Relaxed structures from a DFT study of the 180° domain wall on (010) in polar orthorhombic (Pca21) Hf0.964Si0.036O2

They can include metastable forms and reference structures, such as a clean host or a free molecule. Learned potentials proposed many of the starting structures, and made any amorphous part.

The alloy with the wall at one place (Hf54O112Si2), relaxed in r2SCAN+rVV10:
168
Lattice="5.0315 5.2537 0.0018 -5.0315 5.2537 -0.0002 0.0071 0.0055 34.903" pbc="T T T"
O -1.145 1.359 0.222
O -3.65 6.51 0.211
O 1.379 6.496 0.238
O -1.137 6.618 0.211
Hf -2.341 5.068 1.115
Hf 0.172 2.791 1.156
Hf 2.668 5.05 1.237
Hf 0.135 8.06 1.151
O -3.097 3.377 2.146
O -0.504 4.576 2.075
O -0.473 9.889 2.077
O 2.052 3.254 2.391
O -0.637 1.974 2.783
O 1.896 5.97 2.843
O -2.873 6.025 2.855
O -0.665 7.287 2.87
Hf 0.245 0.336 3.719
Si -2.227 7.57 3.686
Hf 0.068 5.453 3.804
Hf 2.61 7.721 3.809
O -1.491 8.864 4.689
O 1.452 1.798 4.817
O -1.244 3.821 4.765
O -3.813 4.165 4.81
O 1.123 4.329 5.018
O -1.075 1.161 5.124
O -1.228 6.44 5.097
O 1.35 6.811 5.152
Hf 0.136 2.832 6.091
Hf 2.581 5.129 6.11
Hf -0.047 8.06 6.062
Hf -2.436 5.06 6.152
O 1.805 8.609 7.119
O -0.674 9.785 7.069
O 1.853 3.374 7.156
O -0.729 4.523 7.156
O -3.271 6.032 7.699
O -0.695 1.928 7.774
O 1.835 5.969 7.805
O -0.701 7.159 7.769
Hf 0.016 0.189 8.757
Hf 0.046 5.436 8.792
Hf -2.478 7.728 8.792
Hf 2.553 7.735 8.761
O -1.221 9.116 9.745
O -1.223 3.855 9.773
O 1.292 4.05 9.776
O -3.739 4.066 9.75
O 1.298 1.411 10.13
O -1.215 6.485 10.152
O 3.818 6.484 10.155
O 1.3 6.682 10.154
Hf 0.04 2.805 11.115
Hf -2.477 5.091 11.114
Hf 2.558 5.103 11.117
Hf 0.043 8.071 11.112
O -3.166 3.332 12.102
O 1.875 3.326 12.1
O -0.647 4.57 12.107
O 4.384 4.576 12.102
O -0.649 1.949 12.826
O -3.166 5.958 12.821
O 1.87 5.956 12.829
O -0.644 7.204 12.821
Hf 0.037 0.186 13.798
Hf 0.037 5.44 13.797
Hf -2.476 7.72 13.795
Hf 2.553 7.721 13.801
O -1.223 3.871 14.763
O -3.738 4.035 14.762
O 1.293 4.034 14.76
O -1.222 9.126 14.76
O 1.299 1.405 15.176
O -1.217 6.5 15.175
O 3.815 6.501 15.179
O 1.299 6.66 15.178
Hf 0.043 2.815 16.123
Hf -2.473 5.091 16.124
Hf 2.558 5.091 16.124
Hf 0.042 8.069 16.124
O -3.131 3.314 17.09
O 1.902 3.312 17.088
O -0.614 4.594 17.089
O -0.615 9.848 17.091
O -0.621 1.972 17.859
O -3.138 5.935 17.86
O 1.895 5.935 17.862
O -0.622 7.224 17.859
Hf 0.023 0.196 18.809
Hf 0.024 5.447 18.809
Hf -2.494 7.71 18.809
Hf 2.54 7.713 18.811
O 1.244 3.891 19.74
O -1.272 4.012 19.742
O 3.76 4.013 19.744
O 1.242 9.15 19.748
O 1.273 1.385 20.199
O -1.241 6.52 20.195
O 3.789 6.518 20.196
O 1.274 6.644 20.195
Hf -0.025 2.82 21.118
Hf -2.536 5.084 21.114
Hf 2.489 5.087 21.11
Hf -0.024 8.074 21.109
O -1.894 3.309 22.084
O 3.147 3.321 22.085
O 0.62 4.601 22.069
O 0.64 9.835 22.105
O 0.613 1.966 22.848
O -1.908 5.942 22.841
O 3.123 5.948 22.843
O 0.605 7.23 22.851
Hf -0.062 0.192 23.793
Hf -0.049 5.444 23.798
Hf -2.553 7.716 23.796
Hf 2.44 7.719 23.805
O 1.213 3.868 24.738
O -1.318 4.045 24.75
O 3.729 4.049 24.771
O 1.184 9.107 24.869
O -1.311 1.419 25.151
O -3.823 6.48 25.176
O 1.215 6.464 25.168
O -1.291 6.674 25.158
Hf -0.049 2.806 26.083
Hf -2.578 5.084 26.139
Hf 2.494 5.084 26.124
Hf -0.059 8.05 26.202
O -1.845 3.33 27.071
O 3.132 3.269 27.075
O 0.733 4.485 27.129
O -4.404 4.611 27.375
O -1.704 5.939 27.716
O 0.527 1.848 27.808
O 3.356 5.864 27.817
O 0.803 7.142 27.774
Si -0.131 0.301 28.643
Hf -2.618 7.554 28.694
Hf 0.05 5.413 28.773
Hf 2.598 7.682 28.774
O -0.89 9.523 29.647
O -1.131 4.064 29.731
O 1.432 3.72 29.785
O -3.821 6.081 29.778
O 1.53 8.807 29.976
O -1.144 1.441 30.072
O 1.308 6.326 30.118
O -1.295 6.713 30.091
Hf 2.704 5.074 31.025
Hf 0.049 2.831 31.127
Hf -2.517 5.044 31.06
Hf 0.074 8.014 31.073
O -1.726 8.585 32.006
O -1.683 3.341 32.092
O -4.273 4.541 32.087
O 0.838 4.534 32.094
O 0.869 1.88 32.707
O -1.692 5.935 32.767
O 3.334 5.955 32.758
O 0.805 7.188 32.787
Hf 0.148 5.423 33.748
Hf -2.363 7.685 33.717
Hf 0.117 0.166 33.768
Hf 2.636 7.684 33.767
O -1.087 3.862 34.684
O -3.612 3.989 34.683
O -1.099 9.117 34.68
O 1.449 3.972 34.781

The alloy with the wall at one place (Hf54O112Si2), relaxed in r2SCAN+rVV10:
168
Lattice="5.0315 5.2537 -0.0008 -5.0315 5.2537 0.0015 -0.0079 0.0027 34.8988" pbc="T T T"
O -1.202 1.379 0.254
O -3.718 6.512 0.251
O 1.312 6.514 0.25
O -1.202 6.638 0.25
Hf 0.096 2.814 1.173
Hf -2.417 5.081 1.166
Hf 2.607 5.078 1.169
Hf 0.095 8.068 1.165
O -3.075 3.314 2.14
O 1.966 3.303 2.139
O -0.548 4.595 2.124
O -0.569 9.829 2.157
O -0.541 1.96 2.903
O -3.052 5.942 2.896
O 1.98 5.936 2.896
O -0.533 7.224 2.907
Hf 0.133 0.186 3.849
Hf 0.121 5.438 3.854
Hf -2.369 7.713 3.86
Hf 2.625 7.71 3.851
O -1.141 3.861 4.793
O -3.657 4.043 4.827
O 1.39 4.038 4.804
O -1.111 9.102 4.924
O -1.136 1.22 5.232
O -1.143 6.458 5.223
O -3.649 6.666 5.207
O 1.362 6.669 5.215
Hf 0.121 2.8 6.139
Hf -2.421 5.079 6.178
Hf 2.649 5.078 6.195
Hf 0.13 8.045 6.257
O -3.061 3.264 7.132
O 1.921 3.32 7.122
O -0.659 4.481 7.18
O -0.555 9.86 7.434
O 1.776 5.929 7.772
O -0.728 7.135 7.828
O -0.458 1.841 7.866
O -3.282 5.858 7.871
Si 0.206 0.299 8.703
Hf 2.685 7.544 8.746
Hf 0.015 5.406 8.829
Hf -2.522 7.679 8.83
O -4.075 4.269 9.713
O -1.366 3.722 9.822
O 1.204 4.052 9.775
O 3.895 6.083 9.846
O -1.453 8.806 10.033
O 1.216 1.435 10.122
O 1.361 6.703 10.143
O -1.241 6.331 10.171
Hf 2.579 5.035 11.106
Hf -2.629 5.072 11.086
Hf -0.001 8.008 11.132
Hf 0.007 2.822 11.167
O 1.741 3.329 12.146
O -0.736 4.549 12.104
O 1.805 8.578 12.053
O 4.305 4.505 12.18
O -0.8 1.863 12.743
O -3.276 5.947 12.818
O 1.771 5.924 12.81
O -0.735 7.185 12.854
Hf -0.079 0.163 13.832
Hf -0.049 5.407 13.787
Hf -2.573 7.685 13.809
Hf 2.439 7.67 13.777
O -1.356 3.97 14.711
O 1.147 9.114 14.708
O 1.165 3.858 14.76
O 3.646 3.982 14.858
O 1.193 1.363 15.166
O -1.322 6.491 15.193
O 3.704 6.52 15.164
O 1.201 6.616 15.175
Hf -0.083 2.811 16.107
Hf -2.624 5.056 16.067
Hf -0.112 8.039 16.111
Hf 2.404 5.066 16.192
O 0.524 4.637 17.041
O 0.566 9.826 17.019
O -1.879 3.377 17.098
O 3.036 3.253 17.349
O 0.697 7.227 17.738
O 0.719 2.033 17.826
O -2.108 6.02 17.814
O 3.202 5.978 17.786
Si -2.749 7.571 18.638
Hf -0.194 5.592 18.679
Hf -0.008 0.196 18.753
Hf 2.48 7.721 18.766
O 1.547 3.608 19.646
O 1.3 9.074 19.717
O -1.164 4.161 19.763
O -1.399 7.051 19.773
O 3.965 4.329 19.969
O -1.294 1.553 20.106
O -3.751 6.436 20.056
O 1.132 6.417 20.079
Hf 0.102 2.804 21.017
Hf -0.082 8.086 21.045
Hf -2.542 5.059 21.108
Hf 2.506 5.126 21.063
O 0.727 4.531 22.02
O -1.752 3.353 22.07
O -4.249 4.522 22.11
O -1.799 8.626 22.112
O 0.755 1.905 22.725
O -1.708 6.029 22.655
O 0.747 7.182 22.729
O 3.25 5.966 22.757
Hf 0.009 0.181 23.747
Hf 0.039 5.441 23.711
Hf -2.498 7.727 23.748
Hf 2.533 7.733 23.712
O 1.276 3.862 24.699
O 3.795 4.048 24.731
O -1.237 4.064 24.704
O 1.278 9.108 24.726
O -1.245 1.427 25.108
O -3.761 6.484 25.108
O 1.269 6.483 25.107
O -1.242 6.663 25.084
Hf 0.012 2.817 26.066
Hf -2.498 5.09 26.068
Hf 2.529 5.102 26.072
Hf 0.016 8.058 26.069
O -1.81 3.331 27.056
O -4.328 4.57 27.061
O 0.703 4.575 27.055
O -1.819 8.579 27.056
O 0.699 1.949 27.775
O -1.81 5.957 27.776
O 3.217 5.955 27.78
O 0.704 7.202 27.78
Hf 0.018 0.185 28.751
Hf 0.018 5.439 28.752
Hf -2.5 7.719 28.751
Hf 2.534 7.721 28.753
O 1.278 3.871 29.715
O -1.238 4.034 29.715
O 3.794 4.033 29.715
O 1.279 9.124 29.717
O -1.244 1.405 30.132
O -3.76 6.499 30.131
O 1.273 6.5 30.132
O -1.243 6.658 30.131
Hf 0.013 2.815 31.078
Hf -2.503 5.09 31.078
Hf 2.53 5.09 31.077
Hf 0.013 8.068 31.078
O -1.846 3.312 32.042
O -4.362 4.593 32.043
O 0.67 4.593 32.042
O -1.845 8.566 32.045
O 0.677 1.971 32.812
O -1.839 5.934 32.814
O 3.193 5.935 32.813
O 0.677 7.224 32.814
Hf 0.032 0.195 33.763
Hf 0.032 5.447 33.763
Hf -2.485 7.712 33.765
Hf 2.549 7.71 33.763
O -1.181 3.888 34.694
O -3.697 4.009 34.699
O 1.335 4.008 34.696
O -1.179 9.146 34.701

The alloy with the wall at one place (Hf54O112Si2), relaxed in r2SCAN+rVV10:
168
Lattice="5.0315 5.2537 0 -5.0315 5.2537 0 -0.0159 0.0052 34.8988" pbc="T T T"
O -1.154 1.363 0.252
O -3.669 6.497 0.25
O 1.362 6.493 0.251
O -1.153 6.622 0.252
Hf 0.145 2.797 1.168
Hf -2.368 5.065 1.168
Hf 2.661 5.056 1.162
Hf 0.148 8.05 1.167
O -3.003 3.283 2.122
O 2.016 3.286 2.144
O -0.491 4.579 2.121
O -0.51 9.813 2.154
O -0.487 1.935 2.898
O -2.993 5.923 2.904
O 2.04 5.908 2.902
O -0.469 7.21 2.913
Hf 0.19 5.407 3.847
Hf 2.684 7.678 3.842
Hf -4.855 5.424 3.853
Hf -2.322 7.705 3.868
O -1.069 3.827 4.776
O -3.602 3.991 4.767
O 1.44 4.012 4.824
O -1.069 9.105 4.918
O -1.081 1.214 5.246
O -1.072 6.452 5.213
O -3.596 6.632 5.215
O 1.431 6.618 5.237
Hf -2.323 5.024 6.088
Hf 0.17 2.765 6.196
Hf 2.687 5.096 6.22
Hf 0.197 8.033 6.228
O -2.925 3.226 7.051
O 2.028 3.295 7.102
O -0.518 4.502 7.13
O -0.326 9.862 7.306
O -3.046 5.862 7.816
O 1.888 5.903 7.893
O -0.624 7.191 7.868
O -0.387 1.74 7.956
Si -4.541 5.504 8.518
Hf -0.039 5.449 8.86
Hf 2.535 7.648 8.866
Hf -2.509 7.758 8.867
O 1.099 9.281 9.521
O 1.143 3.855 9.742
O -1.369 4.02 9.717
O 3.616 3.968 9.798
O 1.083 1.237 9.962
O -1.363 6.528 10.216
O 1.151 6.7 10.16
O 3.61 6.604 10.314
Hf -0.145 2.768 11.073
Hf -2.644 5.089 11.103
Hf 2.423 5.094 11.098
Hf -0.118 8.162 11.058
O -2.002 3.335 12.048
O 0.53 4.586 12.046
O 0.557 9.855 12.049
O 3.107 3.359 12.14
O 0.563 1.929 12.763
O -1.999 5.947 12.822
O 0.511 7.227 12.799
O 3.029 5.928 12.862
Hf -0.126 5.452 13.743
Hf -0.17 0.184 13.789
Hf -2.656 7.718 13.783
Hf 2.36 7.718 13.771
O 1.123 3.853 14.742
O -1.392 4.045 14.711
O 1.101 9.12 14.725
O 3.615 4.063 14.868
O 1.108 1.231 15.121
O -1.386 1.453 15.142
O 1.132 6.488 15.13
O -1.399 6.687 15.155
Hf -0.107 2.824 16.102
Hf -2.648 5.1 16.055
Hf -0.15 8.075 16.125
Hf 2.366 5.122 16.177
O -1.861 3.425 17.109
O 0.54 4.63 17.057
O 0.601 9.822 17.057
O 3.071 3.298 17.36
O 3.247 6.016 17.744
O 0.74 7.211 17.69
O 0.767 2.037 17.794
O -2.063 6.059 17.781
Si -2.719 7.605 18.616
Hf -0.187 5.601 18.67
Hf 2.489 7.74 18.747
Hf 0.001 0.216 18.754
O 1.561 3.613 19.64
O 1.311 9.076 19.721
O -1.151 4.181 19.767
O -1.385 7.076 19.755
O 3.98 4.349 19.975
O -1.288 1.574 20.089
O -3.745 6.437 20.062
O 1.14 6.424 20.065
Hf 0.117 2.808 21.013
Hf -0.071 8.092 21.043
Hf -2.534 5.062 21.108
Hf 2.515 5.138 21.059
O 0.746 4.533 22.018
O -1.733 3.357 22.071
O -4.233 4.518 22.116
O -1.786 8.632 22.107
O -1.686 6.034 22.648
O 0.773 1.907 22.723
O 0.77 7.18 22.722
O 3.273 5.97 22.752
Hf 0.029 0.183 23.747
Hf 0.058 5.442 23.708
Hf -2.479 7.728 23.742
Hf 2.554 7.734 23.709
O 1.298 3.861 24.697
O 3.817 4.048 24.729
O -1.215 4.064 24.703
O 1.3 9.106 24.727
O -1.224 1.427 25.107
O -3.739 6.482 25.106
O 1.29 6.48 25.104
O -1.221 6.663 25.081
Hf 0.037 2.813 26.065
Hf -2.474 5.088 26.066
Hf 2.553 5.099 26.069
Hf 0.04 8.054 26.068
O -1.783 3.327 27.056
O -4.301 4.564 27.061
O 0.731 4.569 27.054
O -1.793 8.575 27.053
O 0.729 1.944 27.774
O 3.247 5.948 27.78
O -1.779 5.951 27.774
O 0.735 7.196 27.779
Hf -2.467 7.711 28.748
Hf 0.051 0.178 28.75
Hf 0.051 5.433 28.751
Hf 2.567 7.713 28.751
O 1.313 3.863 29.715
O -1.202 4.025 29.715
O 3.83 4.024 29.715
O 1.314 9.116 29.717
O -1.209 1.397 30.131
O -3.724 6.49 30.129
O 1.308 6.49 30.131
O -1.209 6.649 30.13
Hf 0.051 2.803 31.077
Hf -2.465 5.08 31.076
Hf 2.567 5.08 31.076
Hf 0.051 8.057 31.078
O -1.806 3.3 32.042
O -4.321 4.58 32.042
O 0.712 4.58 32.044
O -1.805 8.555 32.044
O 0.722 1.957 32.812
O -1.795 5.92 32.814
O 3.236 5.921 32.813
O 0.718 7.212 32.815
Hf 0.079 0.181 33.763
Hf 0.077 5.432 33.764
Hf -2.437 7.696 33.762
Hf 2.594 7.696 33.763
O -1.14 3.876 34.692
O -3.658 3.999 34.697
O 1.376 3.993 34.696
O -1.139 9.132 34.7

The alloy with the wall at one place (Hf54O112Si2), relaxed in r2SCAN+rVV10:
168
Lattice="5.0315 5.2537 0 -5.0315 5.2537 0 -0.0159 0.0052 34.8988" pbc="T T T"
O -1.134 1.371 0.244
O -3.653 6.502 0.242
O 1.378 6.504 0.243
O -1.135 6.629 0.239
Hf 0.167 2.81 1.159
Hf -2.348 5.076 1.157
Hf 2.677 5.073 1.161
Hf 0.166 8.065 1.151
O -3.003 3.315 2.132
O 2.038 3.303 2.13
O -0.474 4.595 2.114
O -0.493 9.83 2.15
O -0.461 1.965 2.893
O -2.97 5.948 2.887
O 2.062 5.944 2.885
O -0.455 7.226 2.894
Hf -2.317 2.468 3.843
Hf -4.814 5.446 3.837
Hf 0.203 5.445 3.838
Hf -2.283 7.722 3.848
O -1.054 3.877 4.789
O -3.565 4.062 4.821
O 1.481 4.054 4.794
O -1.024 9.112 4.91
O -1.045 1.233 5.22
O -1.052 6.47 5.212
O -3.559 6.684 5.2
O 1.452 6.683 5.199
Hf 0.219 2.826 6.125
Hf -2.333 5.104 6.183
Hf 2.737 5.097 6.181
Hf 0.228 8.058 6.237
O -2.973 3.298 7.128
O 2.002 3.36 7.133
O -0.57 4.504 7.185
O -0.463 9.872 7.411
O -0.353 1.862 7.836
O 1.89 5.98 7.756
O -0.635 7.165 7.811
O -3.194 5.902 7.879
Hf -2.206 2.343 8.736
Si -4.744 5.555 8.658
Hf 0.147 5.45 8.81
Hf -2.405 7.722 8.842
O -3.962 4.344 9.707
O -1.239 3.759 9.843
O 1.338 4.139 9.801
O 4.032 6.102 9.8
O 1.512 6.784 10.134
O -1.344 8.839 10.061
O 1.386 1.542 10.197
O -1.091 6.365 10.155
Hf 2.731 5.122 11.122
Hf -2.504 5.155 11.089
Hf 0.144 8.068 11.131
Hf 0.164 2.92 11.192
O -3.123 3.43 12.086
O 1.849 3.473 12.227
O -0.645 4.614 12.158
O -0.572 9.845 12.168
O -0.676 1.927 12.712
O 1.907 6.044 12.796
O -3.129 6.064 12.809
O -0.606 7.238 12.822
Hf 0.121 0.244 13.805
Hf -2.403 2.546 13.782
Hf 0.138 5.482 13.795
Hf -2.376 7.778 13.822
O -1.125 3.907 14.786
O -3.63 4.136 14.759
O -1.123 9.178 14.76
O 1.403 4.126 14.877
O -1.122 1.327 15.146
O 1.395 1.498 15.2
O -1.121 6.546 15.176
O 1.399 6.771 15.156
Hf 0.14 8.155 16.102
Hf 0.139 2.878 16.159
Hf -2.404 5.2 16.171
Hf 2.686 5.171 16.166
O -0.433 9.971 17.006
O -3.063 3.457 17.116
O -0.547 4.66 17.065
O 2.152 3.398 17.225
O -0.623 2.004 17.817
O 1.808 6.059 17.785
O -0.701 7.367 17.822
O -2.998 6.235 17.964
Si -2.259 7.859 18.644
Hf 0.117 0.266 18.809
Hf -0.066 5.594 18.753
Hf 2.565 7.711 18.799
O 3.795 3.999 19.546
O 1.492 3.454 19.665
O -1.145 4.085 19.717
O 1.296 9.071 19.718
O -1.439 6.733 19.987
O 3.729 6.511 20.093
O 1.202 6.52 20.159
O -3.923 6.333 20.407
Hf 2.522 4.969 21.01
Hf 0.055 2.703 21.063
Hf -2.501 5.065 21.065
Hf -0.004 8.038 21.081
O -1.824 3.252 22.006
O 0.706 4.509 21.963
O -1.799 8.545 22.043
O 0.716 9.704 22.108
O -1.784 5.917 22.744
O 3.213 5.872 22.737
O 0.678 1.933 22.848
O 0.689 7.134 22.769
Hf 0.02 0.133 23.747
Hf 0.047 5.374 23.718
Hf 2.544 7.656 23.705
Hf -2.48 7.663 23.754
O 1.304 3.826 24.695
O -1.216 3.979 24.683
O 1.306 9.059 24.715
O -1.219 9.229 24.707
O -1.23 1.356 25.107
O -3.728 6.441 25.129
O 1.291 6.431 25.101
O -1.213 6.597 25.101
Hf 0.04 2.759 26.053
Hf -2.467 5.033 26.062
Hf 2.556 5.048 26.067
Hf 0.047 8.008 26.059
O -1.781 3.278 27.045
O -4.304 4.524 27.05
O 0.723 4.527 27.043
O -1.789 8.532 27.042
O 0.725 1.913 27.776
O -1.786 5.907 27.775
O 3.244 5.906 27.78
O 0.738 7.16 27.773
Hf 0.058 0.147 28.742
Hf 0.057 5.401 28.742
Hf -2.462 7.678 28.743
Hf 2.574 7.679 28.748
O 1.323 3.84 29.706
O -1.194 3.997 29.706
O 1.324 9.091 29.708
O -1.195 9.25 29.706
O -1.199 1.371 30.126
O -3.716 6.467 30.124
O 1.315 6.467 30.124
O -1.199 6.625 30.123
Hf 0.061 2.786 31.067
Hf -2.454 5.062 31.072
Hf 2.579 5.062 31.071
Hf 0.061 8.039 31.067
O -1.791 3.289 32.035
O -4.311 4.568 32.034
O 0.721 4.568 32.033
O -1.791 8.544 32.036
O 0.737 1.952 32.804
O -1.784 5.914 32.806
O 3.249 5.913 32.806
O 0.736 7.205 32.804
Hf 0.094 0.181 33.752
Hf 0.094 5.433 33.752
Hf -2.422 7.697 33.757
Hf 2.611 7.693 33.757
O -1.124 3.88 34.686
O -3.638 4.002 34.687
O 1.395 4.002 34.685
O -1.122 9.138 34.692

The alloy with the wall at one place (Hf54O112Si2), relaxed in r2SCAN+rVV10:
168
Lattice="5.0315 5.2537 0 -5.0315 5.2537 0 -0.0159 0.0052 34.8988" pbc="T T T"
O -3.682 6.508 0.246
O 1.348 6.51 0.247
O -1.166 6.636 0.247
O -1.166 1.378 0.251
Hf 0.139 2.812 1.163
Hf -2.375 5.077 1.155
Hf 2.649 5.074 1.16
Hf 0.137 8.067 1.154
O -3.027 3.311 2.134
O 2.014 3.299 2.132
O -0.501 4.592 2.117
O -0.52 9.827 2.152
O -0.481 1.957 2.897
O -2.993 5.94 2.889
O 2.038 5.936 2.888
O -0.475 7.218 2.898
Hf -2.339 2.456 3.841
Hf -4.832 5.434 3.839
Hf 0.184 5.434 3.84
Hf -2.303 7.709 3.846
O -1.071 3.86 4.789
O -3.584 4.045 4.821
O 1.461 4.037 4.794
O -1.04 9.095 4.91
O -1.064 1.216 5.221
O -1.071 6.454 5.214
O -3.575 6.664 5.201
O 1.436 6.664 5.203
Hf 0.202 2.802 6.125
Hf -2.345 5.079 6.177
Hf 2.722 5.073 6.175
Hf 0.211 8.038 6.24
O -2.981 3.267 7.125
O 1.994 3.329 7.129
O -0.582 4.477 7.183
O -0.47 9.842 7.412
O -0.36 1.831 7.837
O 1.883 5.943 7.758
O -0.637 7.131 7.814
O -3.201 5.867 7.877
Si -4.747 5.521 8.661
Hf 2.815 7.561 8.731
Hf 0.142 5.409 8.811
Hf -2.413 7.683 8.833
O -3.967 4.297 9.704
O -1.241 3.714 9.838
O 1.334 4.091 9.799
O 4.029 6.062 9.803
O 1.508 6.734 10.131
O -1.347 8.793 10.056
O 1.381 1.492 10.187
O -1.095 6.32 10.153
Hf -2.504 5.101 11.084
Hf 2.729 5.068 11.111
Hf 0.14 8.014 11.124
Hf 0.154 2.861 11.187
O -3.126 3.372 12.078
O 1.831 3.421 12.237
O -0.651 4.554 12.153
O -0.598 9.766 12.185
O -0.682 1.85 12.693
O -3.131 6.003 12.798
O 1.904 5.986 12.784
O -0.6 7.169 12.811
Hf 0.127 0.17 13.804
Hf 0.162 5.413 13.779
Hf -2.358 7.72 13.81
Hf 2.626 7.721 13.769
O -3.63 4.051 14.747
O -1.097 3.815 14.761
O -1.115 9.081 14.813
O 1.429 4.08 14.908
O -1.127 1.225 15.123
O -1.101 6.458 15.15
O -3.624 6.694 15.172
O 1.404 6.714 15.156
Hf 0.165 2.825 16.147
Hf -2.356 5.088 16.09
Hf 0.131 8.057 16.145
Hf 2.689 5.125 16.206
O -3.147 3.417 17.146
O -0.579 4.563 17.096
O -0.508 9.883 17.089
O 1.992 3.311 17.39
O -0.704 1.94 17.711
O 1.81 6.028 17.768
O -2.939 6.065 17.795
O -0.743 7.278 17.834
Si -2.282 7.627 18.629
Hf 0.24 0.334 18.697
Hf 0.046 5.465 18.796
Hf 2.597 7.74 18.778
O -1.235 3.818 19.742
O -1.49 8.865 19.662
O 1.457 1.822 19.773
O -3.806 4.174 19.791
O 1.131 4.346 19.995
O -1.069 1.175 20.101
O -1.198 6.425 20.14
O 1.359 6.816 20.123
Hf -0.038 8.056 21.041
Hf 0.157 2.843 21.068
Hf -2.409 5.04 21.141
Hf 2.603 5.124 21.084
O -0.625 9.803 22.021
O -3.17 3.32 22.074
O 1.915 3.342 22.101
O -0.677 4.527 22.126
O -3.211 6.002 22.715
O -0.64 1.941 22.779
O 1.884 5.94 22.808
O -0.639 7.181 22.791
Hf 0.028 0.194 23.738
Hf 2.563 7.719 23.742
Hf 0.055 5.443 23.78
Hf -2.467 7.716 23.774
O 1.275 3.89 24.719
O -1.24 4.004 24.72
O 3.789 4.004 24.69
O 1.275 9.161 24.696
O -1.208 1.255 25.149
O -3.728 6.624 25.125
O -1.209 6.512 25.154
O 1.309 6.645 25.153
Hf 0.009 2.809 26.069
Hf -2.506 5.078 26.072
Hf 2.53 5.084 26.072
Hf 0.019 8.077 26.067
O -1.854 3.304 27.041
O -4.368 4.59 27.038
O 0.663 4.59 27.039
O -1.85 8.561 27.03
O 0.663 1.964 27.803
O -1.859 5.929 27.811
O 3.175 5.929 27.811
O 0.656 7.223 27.808
Hf 0.013 0.188 28.758
Hf 0.011 5.442 28.753
Hf -2.502 7.711 28.752
Hf 2.526 7.71 28.758
O 1.284 3.877 29.71
O -1.233 4.021 29.711
O 3.799 4.02 29.71
O 1.283 9.132 29.711
O -1.238 1.396 30.139
O -3.754 6.503 30.137
O 1.276 6.501 30.139
O -1.239 6.652 30.139
Hf 0.025 2.812 31.074
Hf -2.491 5.088 31.075
Hf 2.54 5.086 31.073
Hf 0.024 8.065 31.075
O -1.832 3.31 32.038
O -4.347 4.59 32.039
O 0.685 4.589 32.039
O -1.831 8.565 32.04
O 0.697 1.972 32.812
O -1.819 5.928 32.814
O 3.213 5.928 32.813
O 0.697 7.225 32.813
Hf 0.062 0.194 33.758
Hf 0.061 5.446 33.759
Hf -2.455 7.708 33.76
Hf 2.579 7.705 33.759
O -1.154 3.886 34.688
O -3.67 4.01 34.692
O 1.363 4.01 34.69
O -1.151 9.144 34.694
